Relaxed crystal structures

ThPtHg2 (F-43m), relaxed in r2SCAN:
{"group": "F-43m", "cell": {"a": 7.13}, "sites": [["Th", "4a", 0, 0, 0], ["Hg", "4b", 0.5, 0.5, 0.5], ["Pt", "4c", 0.25, 0.25, 0.25], ["Hg", "4d", 0.75, 0.75, 0.75]]}

ThBi (Cmcm), relaxed in r2SCAN:
{"group": "Cmcm", "cell": {"a": 4.186, "b": 12.078, "c": 5.24}, "sites": [["Th", "4c", 0, 0.3928, 0.25], ["Bi", "4c", 0, 0.1188, 0.25]]}
